Relaxed structures: P42/nmc HfO2(100) on P42/mnm MgF2(100)

3 cells of HfO2(100) on 4 of MgF2(100), with [011] along [001]; the film is strained by +4.4% and −3.5% in the plane and −0.9% along its normal. The learned potential PET-MAD placed the film on the substrate, for up to three pairs of terminations. DFT then relaxed up to 6 Å on each side of the interface, with the rest of the substrate held and the rest of the film rigid, and the same atoms of each slab alone.

The interface (64 F, 33 Hf, 32 Mg and 66 O atoms), relaxed in r2SCAN+rVV10:
195
Lattice="6.0533 0 0 0 9.1727 0 0 0 50.4" pbc="T T F"
F 3.026 1.638 6.51
F 6.052 1.638 6.51
F 3.026 6.224 6.51
F 6.052 6.224 6.51
Mg 1.513 2.237 7.492
Mg 4.539 2.237 7.492
Mg 1.513 6.823 7.492
Mg 4.539 6.823 7.492
F 0 3.308 8.339
F 3.026 3.308 8.339
F 0 7.894 8.339
F 3.026 7.894 8.339
F 1.513 0.953 8.952
F 4.539 0.953 8.952
F 1.513 5.539 8.952
F 4.539 5.539 8.952
Mg 3.026 0.003 9.83
Mg 6.052 0.003 9.83
Mg 3.026 4.589 9.83
Mg 6.052 4.589 9.83
F 1.513 3.659 10.718
F 4.54 3.659 10.718
F 1.513 8.246 10.718
F 4.54 8.246 10.718
F 0 1.375 11.239
F 3.027 1.375 11.239
F 0 5.961 11.239
F 3.027 5.961 11.239
Mg 1.513 2.293 12.14
Mg 4.54 2.293 12.14
Mg 1.513 6.88 12.14
Mg 4.54 6.88 12.14
F 0 3.198 13.045
F 3.027 3.198 13.045
F 0 7.784 13.045
F 3.027 7.784 13.045
F 1.513 0.905 13.528
F 4.54 0.905 13.528
F 1.513 5.491 13.528
F 4.54 5.491 13.528
Mg 0 0 14.433
Mg 3.027 0 14.433
Mg 0 4.586 14.433
Mg 3.027 4.586 14.433
F 1.513 3.682 15.338
F 4.54 3.682 15.338
F 1.513 8.268 15.338
F 4.54 8.268 15.338
F 0 1.388 15.821
F 3.027 1.388 15.821
F 0 5.975 15.821
F 3.027 5.975 15.821
Mg 1.513 2.293 16.726
Mg 4.54 2.293 16.726
Mg 1.513 6.88 16.726
Mg 4.54 6.88 16.726
F 0 3.198 17.631
F 3.027 3.198 17.631
F 0 7.784 17.631
F 3.027 7.784 17.631
F 1.513 0.905 18.114
F 4.54 0.905 18.114
F 1.513 5.491 18.114
F 4.54 5.491 18.114
Mg 0 0 19.019
Mg 3.027 0 19.019
Mg 0 4.586 19.019
Mg 3.027 4.586 19.019
F 1.534 3.638 19.898
F 4.521 3.647 19.921
F 4.552 8.247 19.888
F 1.503 8.251 19.892
F 3.037 6 20.42
F 3.03 1.329 20.471
F 6.042 1.317 20.46
F 0.011 5.915 20.546
Mg 1.521 2.239 21.32
Mg 1.542 6.957 21.344
Mg 4.527 6.969 21.348
Mg 4.528 2.257 21.362
F 0.029 3.271 22.007
F 3.027 7.963 22.135
F 2.996 3.199 22.275
F 0.005 7.857 22.25
F 1.687 5.578 22.759
F 4.466 5.652 22.797
F 1.437 0.961 22.87
F 4.515 1.061 22.921
Mg 0.05 4.732 23.176
Mg 2.914 9.164 23.701
Mg 3.063 4.446 23.81
Mg 0.03 0.001 23.886
F 4.873 3.703 24.246
F 1.572 7.729 24.377
F 1.214 3.756 24.481
F 4.458 8.345 24.48
O 2.411 0.536 25.646
O 6.013 0.943 25.71
O 3.176 5.056 25.657
Hf 5.862 3.929 26.149
O 0.314 5.907 26.084
Hf 2.299 6.706 26.197
Hf 4.178 0.603 26.467
O 4.333 2.719 26.541
O 4 7.641 26.775
O 1.135 3.106 27.396
Hf 1.111 0.836 27.467
O 1.248 7.883 27.712
Hf 3.171 3.789 27.856
O 5.069 4.752 27.927
Hf 5.479 6.85 27.887
O 2.562 5.764 27.982
O 5.284 0.078 28.123
O 2.988 1.354 28.072
O 0.563 1.509 29.583
O 4.425 2.872 29.607
O 4.392 7.183 29.578
Hf 4.229 0.837 29.723
Hf 0.244 3.757 29.69
O 2.305 4.035 29.664
O 0.469 5.909 29.686
Hf 2.286 6.936 29.706
O 2.527 8.885 29.954
O 5.055 0.076 31.436
Hf 1.182 0.586 31.436
O 3.021 1.589 31.439
O 1.019 3.133 31.436
Hf 3.2 3.644 31.436
O 5.039 4.646 31.439
O 3.037 6.191 31.436
Hf 5.218 6.702 31.436
O 1.004 7.704 31.439
Hf 4.269 0.754 33.204
O 0.4 1.271 33.204
O 4.447 2.81 33.206
Hf 0.233 3.811 33.204
O 2.417 4.329 33.204
O 0.412 5.867 33.206
Hf 2.251 6.869 33.204
O 4.435 7.386 33.204
O 2.43 8.925 33.206
O 5.055 0.076 34.97
Hf 1.182 0.586 34.97
O 3.021 1.589 34.973
O 1.019 3.133 34.97
Hf 3.2 3.644 34.97
O 5.039 4.646 34.973
O 3.037 6.191 34.97
Hf 5.218 6.702 34.97
O 1.004 7.704 34.973
Hf 4.269 0.754 36.738
O 0.4 1.271 36.738
O 4.447 2.81 36.74
Hf 0.233 3.811 36.738
O 2.417 4.329 36.738
O 0.412 5.867 36.74
Hf 2.251 6.869 36.738
O 4.435 7.386 36.738
O 2.43 8.925 36.74
O 5.055 0.076 38.504
Hf 1.182 0.586 38.504
O 3.021 1.589 38.507
O 1.019 3.133 38.504
Hf 3.2 3.644 38.504
O 5.039 4.646 38.507
O 3.037 6.191 38.504
Hf 5.218 6.702 38.504
O 1.004 7.704 38.507
Hf 4.274 0.841 40.198
O 4.51 2.834 40.192
Hf 0.238 3.898 40.198
O 0.474 5.891 40.192
Hf 2.256 6.956 40.198
O 2.492 8.949 40.192
O 0.381 1.152 40.324
O 2.399 4.21 40.324
O 4.417 7.267 40.324
O 4.897 0.032 42.044
O 0.861 3.089 42.044
O 2.879 6.147 42.044
O 2.959 1.714 42.073
O 4.977 4.772 42.073
O 0.942 7.829 42.073
Hf 1.03 0.789 42.278
Hf 3.048 3.847 42.278
Hf 5.065 6.904 42.278
Hf 4.086 0.933 43.607
Hf 0.05 3.991 43.607
Hf 2.068 7.048 43.607
O 0.033 1.364 43.906
O 4.262 3.008 43.859
O 2.05 4.422 43.906
O 0.227 6.066 43.859
O 4.068 7.479 43.906
O 2.244 9.123 43.859

The strained slab of P42/nmc HfO2(100) alone (33 Hf and 66 O atoms), relaxed in r2SCAN+rVV10:
99
Lattice="6.0533 0 0 0 9.1727 0 0 0 32" pbc="T T F"
O 0.006 1.463 7.086
O 4.211 3.036 7.117
O 2.034 4.55 7.094
O 0.164 6.096 7.113
O 4.051 7.608 7.095
O 2.181 9.146 7.113
Hf 4.057 0.906 7.377
Hf 0.019 3.985 7.376
Hf 2.039 7.03 7.378
Hf 1.018 0.81 8.684
Hf 3.04 3.865 8.686
Hf 5.056 6.929 8.691
O 4.933 0.062 8.932
O 2.963 1.71 8.907
O 0.897 3.12 8.918
O 4.984 4.772 8.913
O 2.921 6.182 8.927
O 0.948 7.825 8.913
O 0.401 1.189 10.653
O 2.417 4.239 10.65
O 4.436 7.301 10.656
Hf 4.285 0.846 10.781
O 4.519 2.842 10.791
Hf 0.25 3.9 10.777
O 0.485 5.897 10.794
Hf 2.267 6.961 10.779
O 2.502 8.956 10.795
O 5.075 0.088 12.468
Hf 1.202 0.599 12.468
O 3.042 1.601 12.471
O 1.039 3.146 12.468
Hf 3.22 3.656 12.468
O 5.059 4.659 12.471
O 3.057 6.203 12.468
Hf 5.238 6.714 12.468
O 1.024 7.716 12.471
Hf 4.289 0.766 14.235
O 0.42 1.284 14.235
O 4.467 2.822 14.238
Hf 0.253 3.824 14.235
O 2.437 4.341 14.235
O 0.432 5.88 14.238
Hf 2.271 6.881 14.235
O 4.455 7.399 14.235
O 2.45 8.937 14.238
O 5.075 0.088 16.002
Hf 1.202 0.599 16.002
O 3.042 1.601 16.005
O 1.039 3.146 16.002
Hf 3.22 3.656 16.002
O 5.059 4.659 16.005
O 3.057 6.203 16.002
Hf 5.238 6.714 16.002
O 1.024 7.716 16.005
Hf 4.289 0.766 17.769
O 0.42 1.284 17.769
O 4.467 2.822 17.772
Hf 0.253 3.824 17.769
O 2.437 4.341 17.769
O 0.432 5.88 17.772
Hf 2.271 6.881 17.769
O 4.455 7.399 17.769
O 2.45 8.937 17.772
O 5.075 0.088 19.536
Hf 1.202 0.599 19.535
O 3.042 1.601 19.538
O 1.039 3.146 19.536
Hf 3.22 3.656 19.535
O 5.059 4.659 19.538
O 3.057 6.203 19.536
Hf 5.238 6.714 19.535
O 1.024 7.716 19.538
Hf 4.294 0.853 21.229
O 4.53 2.846 21.223
Hf 0.258 3.911 21.229
O 0.494 5.904 21.223
Hf 2.276 6.968 21.229
O 2.512 8.961 21.223
O 0.401 1.165 21.355
O 2.419 4.222 21.355
O 4.437 7.28 21.355
O 4.917 0.044 23.076
O 2.979 1.726 23.104
O 0.881 3.102 23.076
O 4.997 4.784 23.104
O 2.899 6.159 23.076
O 0.962 7.842 23.104
Hf 1.05 0.801 23.31
Hf 3.068 3.859 23.31
Hf 5.085 6.917 23.31
Hf 4.106 0.945 24.638
Hf 0.07 4.003 24.638
Hf 2.088 7.061 24.638
O 0.053 1.377 24.937
O 4.282 3.021 24.89
O 2.07 4.434 24.937
O 0.247 6.078 24.89
O 4.088 7.492 24.937
O 2.264 9.136 24.89
